Relaxed point defects in AgGe2Li3Zn2O8 (P-4)

Each is one defect in a periodic cell, named by the atoms that it adds and removes. Nearby atoms may have rearranged, and its site needn't be the most stable one. Unless it was free, the lattice is the bulk crystal's, which may come from another functional.

One Ag vacancy (Ag7Ge16Li24O64Zn16, charge -1), loosely relaxed in r2SCAN:
127
Lattice="0 9.4641 -8.2789 9.4641 0 -8.2789 -9.4641 0 -8.2789" pbc="T T T"
Zn 0.017 7.162 -22.752
Li 2.326 9.461 -22.734
O -1.056 8.391 -21.634
Ge -0.003 4.745 -20.702
Li 2.358 7.103 -20.694
O -1.078 5.782 -19.727
O -3.67 8.401 -19.73
O 1.068 8.414 -19.715
Li -0.008 7.095 -18.695
Zn -2.373 9.454 -18.695
O -1.393 3.338 -17.682
O -3.344 6.118 -17.675
O 1.387 6.124 -17.679
O -6.135 8.068 -17.696
O -1.399 8.066 -17.673
O 3.338 8.075 -17.679
Ge -2.32 2.317 -16.551
Ge -7.143 7.147 -16.552
Ge -2.372 7.091 -16.551
Ge 2.363 7.098 -16.564
Ag -4.754 9.455 -16.559
Ag -4.731 4.731 -16.499
Ag 0.006 4.705 -16.541
O -1.345 1.326 -15.479
O -8.118 8.139 -15.481
O -3.319 3.314 -15.446
O 1.395 3.323 -15.418
O -1.392 6.118 -15.434
O 3.34 6.125 -15.442
O -6.144 6.15 -15.448
O -3.346 8.068 -15.431
O 1.392 8.068 -15.435
O 6.128 8.073 -15.433
Li -2.324 0.002 -14.452
Zn -0.016 2.303 -14.472
Zn -4.71 2.363 -14.425
Zn 4.721 2.361 -14.44
Li -7.101 4.75 -14.422
Li -2.364 4.715 -14.421
Li 2.362 4.723 -14.433
Li 7.101 4.742 -14.434
Zn -4.754 7.101 -14.425
Zn 0 7.09 -14.416
Zn 4.744 7.102 -14.441
Li 2.369 9.463 -14.419
O -3.68 1.057 -13.371
O 1.056 1.075 -13.352
O -1.039 3.646 -13.385
O -5.777 3.662 -13.381
O 3.683 3.662 -13.386
O -8.424 5.819 -13.386
O -3.688 5.802 -13.38
O 1.055 5.792 -13.384
O 5.781 5.8 -13.387
O -5.784 8.407 -13.37
O -1.052 8.395 -13.392
O 3.683 8.389 -13.387
Ge 0 0 -12.409
Ge 4.744 0.004 -12.408
Li -2.36 2.36 -12.416
Li 2.366 2.367 -12.425
Ge -4.733 4.732 -12.41
Ge 0.003 4.719 -12.421
Ge 4.733 4.731 -12.423
Li -2.363 7.104 -12.405
Li 2.365 7.099 -12.416
Li 7.098 7.096 -12.427
Ge 4.721 9.459 -12.409
O -8.407 3.684 -11.458
O 5.802 3.68 -11.46
O -1.057 5.779 -11.455
O 3.665 5.781 -11.459
O 1.075 8.407 -11.482
O -5.813 1.035 -11.441
O -1.068 1.049 -11.436
O 3.671 1.061 -11.449
O -3.663 3.685 -11.441
O 1.079 3.682 -11.448
O -5.802 5.777 -11.44
O -3.65 8.429 -11.44
Zn 2.371 0.009 -10.417
Li -4.748 2.359 -10.401
Li 0.006 2.37 -10.416
Li 4.744 2.371 -10.408
Zn -7.106 4.713 -10.397
Zn 2.366 4.747 -10.4
Zn 7.098 4.717 -10.4
Zn -2.361 4.75 -10.396
Li -4.721 7.109 -10.399
Li -0.001 7.137 -10.38
Li 4.721 7.093 -10.409
Zn -2.302 9.452 -10.36
O -8.138 1.344 -9.357
O -3.339 1.387 -9.397
O 1.399 1.398 -9.395
O 6.136 1.393 -9.413
O -6.149 3.321 -9.382
O -1.388 3.34 -9.4
O 3.345 3.347 -9.396
O -3.315 6.144 -9.381
O 1.393 6.125 -9.403
O -1.324 8.12 -9.356
Ag 0.001 0 -8.286
Ag 4.752 0.006 -8.279
Ge -7.149 2.317 -8.285
Ge -2.364 2.365 -8.284
Ge 2.373 2.373 -8.273
Ag -4.73 4.731 -8.307
Ag -0.006 4.757 -8.263
Ge -2.314 7.148 -8.285
O -6.128 1.39 -7.155
O -1.39 1.396 -7.157
O 3.346 1.396 -7.153
O -3.339 3.338 -7.161
O 1.393 3.346 -7.155
O -1.393 6.14 -7.14
Li -2.37 0.001 -6.14
Zn 0.001 2.374 -6.139
O -3.683 1.074 -5.108
O 1.052 1.069 -5.114
O -1.055 3.673 -5.107
Ge 0 0 -4.145
Li -2.365 2.364 -4.14
Li 2.362 2.358 -4.128
O -1.073 1.057 -3.201
Zn 2.303 0.012 -2.082
Li -0.003 2.326 -2.104

One Li vacancy (Ag8Ge16Li23O64Zn16, charge -1), loosely relaxed in r2SCAN:
127
Lattice="0 9.4641 -8.2789 9.4641 0 -8.2789 -9.4641 0 -8.2789" pbc="T T T"
Zn -0.013 7.097 -22.709
Li -2.363 9.461 -22.699
O -1.113 8.327 -21.634
Li -2.367 7.098 -20.665
Li 2.359 7.107 -20.689
Ge -0.037 9.426 -20.727
O -1.059 5.775 -19.719
O -3.674 8.422 -19.72
O 1.044 8.406 -19.738
Li 0 7.098 -18.693
O -1.39 3.348 -17.677
O -3.337 6.128 -17.685
O 1.388 6.126 -17.682
O -6.122 8.072 -17.683
O -1.398 8.07 -17.686
O 3.317 8.079 -17.703
Ag -4.725 4.733 -16.556
Ge -2.367 7.099 -16.559
Ge 2.364 7.112 -16.568
Ag -0.008 9.463 -16.557
Ag 0.005 0.009 -16.503
Ge -2.353 2.368 -16.549
Ge 2.365 2.367 -16.549
Ag -0.002 4.739 -16.543
Ag 4.727 4.722 -16.503
Ag -4.731 9.457 -16.543
O 6.122 8.085 -15.45
O -1.385 1.415 -15.412
O -3.337 3.342 -15.432
O 1.384 3.352 -15.446
O -6.118 6.122 -15.439
O -1.396 6.131 -15.43
O 3.332 6.149 -15.434
O -8.064 8.049 -15.433
O -3.337 8.067 -15.429
O 1.386 8.075 -15.438
Li 2.377 0.006 -14.399
Zn 4.691 2.347 -14.361
Zn -4.733 2.365 -14.433
Zn 0.039 2.387 -14.361
Li -7.1 4.732 -14.427
Li -2.367 4.732 -14.421
Li 2.352 4.728 -14.399
Li 7.094 4.738 -14.421
Zn -4.741 7.101 -14.42
Zn 0.007 7.097 -14.421
Zn 4.744 7.101 -14.431
O 0.951 0.918 -13.532
O 3.777 3.815 -13.532
O -3.684 1.07 -13.381
O -5.787 3.659 -13.382
O -1.058 3.687 -13.375
O -8.413 5.801 -13.383
O -3.69 5.791 -13.393
O 1.036 5.812 -13.359
O 5.843 5.87 -13.357
O -5.77 8.385 -13.358
O -1.044 8.406 -13.394
O 3.68 8.398 -13.384
Li -2.358 2.372 -12.424
Ge -9.461 4.731 -12.417
Ge -4.735 4.728 -12.417
Ge -0.038 4.769 -12.386
Ge 4.767 4.771 -12.45
Li -2.367 7.098 -12.449
Li 2.37 7.09 -12.412
Ge -4.695 9.428 -12.386
O -1.079 1.037 -11.475
O -5.806 1.054 -11.452
O -8.392 3.679 -11.453
O -3.665 3.681 -11.451
O 5.81 3.696 -11.477
O -5.802 5.781 -11.453
O -1.136 5.844 -11.478
O 3.687 5.792 -11.46
O -3.595 8.353 -11.479
O 1.069 8.417 -11.455
O 3.813 0.951 -11.301
O 0.921 3.781 -11.304
Zn 2.344 0.039 -10.472
Zn 2.387 4.695 -10.473
Zn -2.365 0.009 -10.414
Li -4.734 2.367 -10.41
Li 0.006 2.355 -10.438
Li 4.724 2.379 -10.438
Zn -7.098 4.732 -10.402
Zn -2.369 4.745 -10.405
Zn 7.093 4.725 -10.415
Li -4.728 7.103 -10.416
Li -0.005 7.095 -10.417
Li 4.73 7.1 -10.415
Zn -2.366 9.454 -10.405
O -8.071 1.395 -9.399
O -3.345 1.387 -9.398
O 1.379 1.385 -9.389
O 6.146 1.401 -9.402
O -6.128 3.34 -9.4
O -1.417 3.334 -9.403
O 3.352 3.35 -9.39
O -3.353 6.122 -9.386
O 1.413 6.118 -9.425
O -1.38 8.076 -9.388
Ag 4.722 0.004 -8.32
Ge -2.381 2.366 -8.27
Ge 2.366 2.367 -8.29
Ag 0.009 4.728 -8.321
Ge -2.366 7.1 -8.281
Ge 2.367 7.086 -8.29
O -6.117 1.382 -7.168
O -1.395 1.391 -7.154
O 3.338 1.397 -7.159
O 1.395 3.338 -7.158
O -1.389 6.114 -7.172
O -3.347 3.319 -7.132
Zn 0.001 2.369 -6.155
Li -2.367 0.003 -6.142
Li 2.366 0.002 -6.148
O -3.676 1.047 -5.096
O 1.053 1.074 -5.103
O -1.049 3.664 -5.103
Ge 0.001 0.005 -4.139
Ge 4.727 0.002 -4.138
Li -2.376 2.362 -4.146
Li 2.365 2.366 -4.139
O -1.068 1.053 -3.172
Zn 2.363 0.002 -2.123
Li 0 2.367 -2.131

Li in place of one Zn atom (Ag8Ge16Li25O64Zn15, charge -1), relaxed in r2SCAN:
128
Lattice="0 9.4641 -8.2789 9.4641 0 -8.2789 -9.4641 0 -8.2789" pbc="T T T"
Zn -0.004 7.117 -22.69
O -1.055 8.391 -21.644
Li -2.36 7.103 -20.695
Li 2.357 7.104 -20.693
O -1.074 5.776 -19.729
O -3.667 8.411 -19.736
O 1.053 8.402 -19.729
Li -0.007 7.096 -18.696
Zn 2.348 9.458 -18.714
O -1.396 3.347 -17.67
O -3.34 6.133 -17.687
O 1.377 6.114 -17.673
O -6.125 8.064 -17.687
O -1.396 8.075 -17.681
O 3.332 8.074 -17.679
Ag -4.737 4.739 -16.555
Ge -2.367 7.101 -16.559
Ge 2.358 7.092 -16.563
Ag -4.726 9.457 -16.556
Ag 0.002 9.46 -16.555
Ge -2.346 2.357 -16.529
Ge 2.348 2.375 -16.531
Ag -0.019 0.058 -16.443
Ag 0.022 4.676 -16.444
O -1.414 1.399 -15.399
O -3.36 3.349 -15.447
O 1.415 3.332 -15.401
O -6.125 6.128 -15.428
O -1.394 6.13 -15.44
O 3.339 6.127 -15.439
O -8.069 8.068 -15.437
O -3.337 8.07 -15.428
O 1.389 8.066 -15.434
O 6.125 8.068 -15.437
Li -2.35 0.016 -14.423
Li 2.348 0.024 -14.413
Zn -4.726 2.368 -14.434
Li 0.002 2.369 -14.408
Zn 4.725 2.363 -14.432
Li -7.099 4.731 -14.418
Li -2.348 4.712 -14.414
Li 2.349 4.715 -14.423
Li 7.098 4.734 -14.423
Zn -4.732 7.1 -14.417
Zn 0.005 7.08 -14.411
Zn 4.732 7.096 -14.432
Li 2.364 9.461 -14.424
O -3.691 1.064 -13.386
O 1.074 1.063 -13.389
O -5.786 3.66 -13.38
O -1.071 3.67 -13.392
O 3.691 3.667 -13.384
O -8.417 5.797 -13.381
O -3.686 5.799 -13.378
O 1.056 5.805 -13.365
O 5.786 5.805 -13.384
O -5.777 8.398 -13.377
O -1.048 8.399 -13.381
O 3.677 8.389 -13.385
Li -2.31 2.378 -12.491
Li 2.31 2.35 -12.482
Ge 0.024 0.026 -12.448
Ge 4.735 0.003 -12.41
Li -7.097 2.365 -12.409
Li 7.096 2.366 -12.408
Ge -4.735 4.728 -12.413
Ge -0.023 4.706 -12.448
Ge 4.737 4.733 -12.419
Ge 9.463 4.729 -12.413
Li -2.358 7.091 -12.413
Li 2.36 7.091 -12.416
Ge 4.727 9.461 -12.422
O -5.801 1.048 -11.455
O -1.061 1.047 -11.458
O 3.664 1.054 -11.452
O -8.397 3.678 -11.451
O -3.663 3.677 -11.457
O 1.061 3.684 -11.457
O 5.802 3.683 -11.454
O 3.668 5.784 -11.454
O 1.075 8.419 -11.451
O -5.805 5.778 -11.447
O -1.053 5.793 -11.45
O -3.658 8.418 -11.447
Zn -2.348 0.003 -10.439
Li -4.728 2.359 -10.417
Li -0.003 2.365 -10.442
Li 4.728 2.374 -10.414
Zn -7.099 4.721 -10.388
Zn -2.35 4.735 -10.438
Zn 2.345 4.73 -10.436
Zn 7.099 4.72 -10.392
Li -4.732 7.098 -10.412
Li 0.006 7.101 -10.416
Li 4.732 7.099 -10.421
O -8.067 1.386 -9.392
O -3.329 1.386 -9.406
O 1.39 1.391 -9.404
O 6.125 1.411 -9.403
O -6.124 3.322 -9.405
O -1.391 3.341 -9.403
O 3.329 3.347 -9.406
O -3.33 6.122 -9.401
O 1.395 6.124 -9.399
O -1.376 8.083 -9.393
Ag 4.742 0.004 -8.292
Ge -2.364 2.367 -8.285
Ge 2.364 2.365 -8.285
Ag -4.739 4.727 -8.293
Ag -0.001 4.735 -8.276
Ge -2.356 7.103 -8.283
Ge 2.367 7.097 -8.279
O -6.103 1.383 -7.17
O -1.391 1.394 -7.157
O 3.336 1.391 -7.161
O -3.336 3.34 -7.159
O 1.392 3.337 -7.156
O -1.388 6.129 -7.154
Li -2.366 0.002 -6.137
Zn 0 2.366 -6.144
O -3.679 1.072 -5.099
O 1.053 1.07 -5.101
O -1.053 3.661 -5.101
Ge 0.002 0.002 -4.134
O -1.065 1.054 -3.171
Zn -2.365 0.011 -2.107
Zn 2.365 0.012 -2.115
Li 0 2.367 -2.111
